Relaxed structures: Fm-3m AgBr(100) on R-3 CaSnO3(0001)

5 cells of AgBr(100) on 3 of CaSnO3(0001), with [001] along [1-210]; the film is strained by −0.4% and −4.1% in the plane and +2.6% along its normal. The learned potential PET-MAD placed the film on the substrate, for up to three pairs of terminations. DFT then relaxed up to 6 Å on each side of the interface, with the rest of the substrate held and the rest of the film rigid, and the same atoms of each slab alone.

The interface (40 Ag, 40 Br, 24 Ca, 72 O and 24 Sn atoms), relaxed in r2SCAN+rVV10:
200
Lattice="5.5036 0 0 -2.7518 14.2987 0 0 0 56" pbc="T T F"
Ca 0.001 -0.001 6.703
Ca 2.753 4.766 6.703
Ca 0.001 9.532 6.703
O 3.435 0.041 7.37
O 1.07 1.768 7.373
O 3.751 2.955 7.373
O 0.683 4.807 7.37
O 3.822 6.534 7.373
O 0.999 7.722 7.373
O 3.435 9.573 7.37
O 1.07 11.301 7.373
O -1.753 12.488 7.373
Sn 0.001 3.176 8.394
Sn 2.753 7.942 8.394
Sn 0.001 12.709 8.394
Sn 2.752 1.588 8.609
Sn 0.001 6.354 8.609
Sn 2.752 11.12 8.609
O 4.527 1.83 9.679
O 1.655 3.001 9.68
O -0.673 4.697 9.682
O 1.775 6.596 9.679
O -1.096 7.768 9.68
O 2.079 9.463 9.682
O -0.977 11.362 9.679
O 1.655 12.534 9.68
O -0.673 14.229 9.682
Ca 2.753 4.765 10.63
Ca 0.001 9.531 10.63
Ca -2.75 14.297 10.63
Ca 0 3.178 11.508
Ca 2.752 7.944 11.508
Ca 0 12.71 11.508
O 3.876 0.171 12.445
O 0.962 1.324 12.445
O 3.418 3.271 12.445
O 1.124 4.937 12.445
O 3.713 6.091 12.445
O 0.666 8.037 12.445
O -1.628 9.703 12.445
O 0.962 10.857 12.445
O -2.086 12.804 12.445
Sn 2.752 1.589 13.418
Sn 0 6.355 13.418
Sn 2.752 11.121 13.418
Sn 0 0 13.799
Sn 2.752 4.766 13.799
Sn 0 9.533 13.799
O 1.79 0.264 14.772
O 4.379 1.418 14.772
O 2.086 3.084 14.772
O -0.962 5.031 14.772
O 1.628 6.184 14.772
O -0.666 7.85 14.772
O 1.79 9.797 14.772
O -1.124 10.951 14.772
O 2.086 12.616 14.772
Ca 0 3.178 15.709
Ca 2.752 7.944 15.709
Ca 0 12.71 15.709
Ca 2.752 1.589 16.592
Ca 0 6.355 16.592
Ca 2.752 11.121 16.592
O 0.666 1.683 17.529
O 3.876 3.348 17.529
O 0.962 4.502 17.529
O 3.418 6.449 17.529
O 1.124 8.114 17.529
O 3.713 9.268 17.529
O 0.666 11.215 17.529
O -1.628 12.881 17.529
O 0.962 14.034 17.529
Sn 0 0 18.503
Sn 2.752 4.766 18.503
Sn 0 9.533 18.503
Sn 0 3.178 18.883
Sn 2.752 7.944 18.883
Sn 0 12.71 18.883
O 4.838 1.495 19.857
O 1.79 3.442 19.857
O 4.38 4.596 19.857
O 2.086 6.261 19.857
O -0.962 8.208 19.857
O 1.628 9.362 19.857
O -0.666 11.027 19.857
O 1.79 12.974 19.857
O -1.124 14.128 19.857
Ca 2.746 1.6 20.764
Ca 0.004 6.344 20.778
Ca 2.755 11.121 20.781
Ca 5.495 0.006 21.674
Ca 2.755 4.779 21.684
Ca 0.003 9.511 21.681
O 3.38 0.072 22.564
O 1.07 1.776 22.6
O 3.707 2.933 22.595
O 0.682 4.835 22.637
O 3.898 6.565 22.583
O 1.011 7.672 22.614
O 3.421 9.633 22.622
O 1.114 11.278 22.627
O -1.782 12.436 22.61
Sn 2.786 7.949 23.614
Sn 0.002 12.707 23.593
Sn -0.037 3.183 23.686
Sn 2.713 1.586 23.872
Sn 0.021 6.352 23.924
Sn 2.753 11.13 23.946
O 4.449 1.81 24.878
O 1.61 2.923 24.947
O -0.735 4.747 24.899
O 1.846 6.545 24.922
O -1.028 7.829 24.891
O 2.063 9.454 24.941
O -0.958 11.346 24.942
O 1.688 12.621 24.89
O -0.72 14.207 24.886
Ca -0.009 0.133 25.755
Ca 2.745 4.594 25.769
Ca 0.016 9.554 25.834
Ag 2.694 7.7 26.724
Ag -0.045 12.847 26.717
Br 4.051 3.016 28.128
Br 1.449 11.18 28.17
Br 1.332 5.627 28.315
Br 1.139 0.016 28.461
Br -1.21 8.672 28.495
Ag 1.337 2.785 28.631
Ag 4.123 5.856 28.649
Ag -1.332 11.502 28.811
Ag 3.776 2.632 30.97
Ag 1.032 11.342 31.059
Br 1.059 14.165 31.338
Br 1.041 2.829 31.417
Br 3.862 5.536 31.395
Ag 1.108 5.721 31.412
Br 1.171 8.518 31.379
Ag -1.59 8.431 31.466
Br -1.703 11.342 31.489
Ag -1.702 14.247 31.477
Ag 1.101 2.76 34.33
Br 3.853 2.76 34.33
Br 1.101 5.619 34.33
Ag 3.853 5.619 34.33
Ag 1.101 8.479 34.33
Br 3.853 8.479 34.33
Ag -1.651 11.339 34.33
Br 1.101 11.339 34.33
Br -1.651 14.198 34.33
Ag 1.101 14.198 34.33
Br 1.101 2.76 37.275
Ag 3.853 2.76 37.275
Ag 1.101 5.619 37.275
Br 3.853 5.619 37.275
Br 1.101 8.479 37.275
Ag 3.853 8.479 37.275
Br -1.651 11.339 37.275
Ag 1.101 11.339 37.275
Ag -1.651 14.198 37.275
Br 1.101 14.198 37.275
Ag 1.101 2.76 40.22
Br 3.853 2.76 40.22
Br 1.101 5.619 40.22
Ag 3.853 5.619 40.22
Ag 1.101 8.479 40.22
Br 3.853 8.479 40.22
Ag -1.651 11.339 40.22
Br 1.101 11.339 40.22
Br -1.651 14.198 40.22
Ag 1.101 14.198 40.22
Br 1.101 2.76 43.165
Ag 3.853 2.76 43.165
Ag 1.101 5.619 43.165
Br 3.853 5.619 43.165
Br 1.101 8.479 43.165
Ag 3.853 8.479 43.165
Br -1.651 11.339 43.165
Ag 1.101 11.339 43.165
Ag -1.651 14.198 43.165
Br 1.101 14.198 43.165
Br 3.851 2.759 46.033
Br 1.099 5.619 46.033
Br 3.851 8.479 46.033
Br 1.099 11.338 46.033
Br -1.653 14.198 46.033
Ag 1.096 2.755 46.412
Ag 3.848 5.614 46.412
Ag 1.096 8.474 46.412
Ag -1.656 11.334 46.412
Ag 1.096 14.194 46.412
Ag 3.854 2.769 48.83
Ag 1.103 5.628 48.83
Ag 3.854 8.488 48.83
Ag 1.103 11.348 48.83
Ag -1.649 14.207 48.83
Br 1.104 2.772 49.272
Br 3.856 5.631 49.272
Br 1.104 8.491 49.272
Br -1.648 11.351 49.272
Br 1.104 14.21 49.272

The strained slab of Fm-3m AgBr(100) alone (40 Ag and 40 Br atoms), relaxed in r2SCAN+rVV10:
80
Lattice="5.5036 0 0 -2.7518 14.2987 0 0 0 34.56" pbc="T T F"
Br 1.617 0.448 6.764
Br 4.37 3.304 6.765
Br 1.615 6.166 6.766
Br -1.144 9.024 6.78
Br 1.606 11.885 6.773
Ag 4.42 0.541 7.377
Ag 1.67 3.405 7.377
Ag -1.085 6.26 7.375
Ag 1.658 9.125 7.377
Ag -1.098 11.982 7.366
Ag 3.784 2.679 9.527
Ag 1.03 5.537 9.529
Ag -1.722 14.121 9.524
Ag 3.785 8.4 9.551
Ag 1.035 11.259 9.552
Br 1.047 2.697 10.007
Br 3.798 5.555 10.007
Br 1.048 8.415 10.008
Br -1.702 11.283 10.006
Br 1.046 14.14 10.009
Ag 1.081 2.734 12.885
Br 3.833 2.734 12.885
Br 1.081 5.593 12.885
Ag 3.833 5.593 12.885
Ag 1.081 8.453 12.885
Br 3.833 8.453 12.885
Ag -1.671 11.313 12.885
Br 1.081 11.313 12.885
Br -1.671 14.173 12.885
Ag 1.081 14.173 12.885
Br 1.081 2.734 15.83
Ag 3.833 2.734 15.83
Ag 1.081 5.593 15.83
Br 3.833 5.593 15.83
Br 1.081 8.453 15.83
Ag 3.833 8.453 15.83
Br -1.671 11.313 15.83
Ag 1.081 11.313 15.83
Ag -1.671 14.173 15.83
Br 1.081 14.173 15.83
Ag 1.081 2.734 18.775
Br 3.833 2.734 18.775
Br 1.081 5.593 18.775
Ag 3.833 5.593 18.775
Ag 1.081 8.453 18.775
Br 3.833 8.453 18.775
Ag -1.671 11.313 18.775
Br 1.081 11.313 18.775
Br -1.671 14.173 18.775
Ag 1.081 14.173 18.775
Br 1.081 2.734 21.72
Ag 3.833 2.734 21.72
Ag 1.081 5.593 21.72
Br 3.833 5.593 21.72
Br 1.081 8.453 21.72
Ag 3.833 8.453 21.72
Br -1.671 11.313 21.72
Ag 1.081 11.313 21.72
Ag -1.671 14.173 21.72
Br 1.081 14.173 21.72
Br 3.831 2.733 24.588
Br 1.079 5.593 24.588
Br 3.831 8.453 24.588
Br 1.079 11.313 24.588
Br -1.673 14.172 24.588
Ag 1.076 2.729 24.967
Ag 3.827 5.589 24.967
Ag 1.076 8.448 24.967
Ag -1.676 11.308 24.967
Ag 1.076 14.168 24.967
Ag 3.834 2.743 27.385
Ag 1.083 5.602 27.385
Ag 3.834 8.462 27.385
Ag 1.082 11.322 27.385
Ag -1.669 14.182 27.385
Br 1.084 2.746 27.827
Br 3.835 5.605 27.827
Br 1.084 8.465 27.827
Br -1.668 11.325 27.827
Br 1.084 14.185 27.827
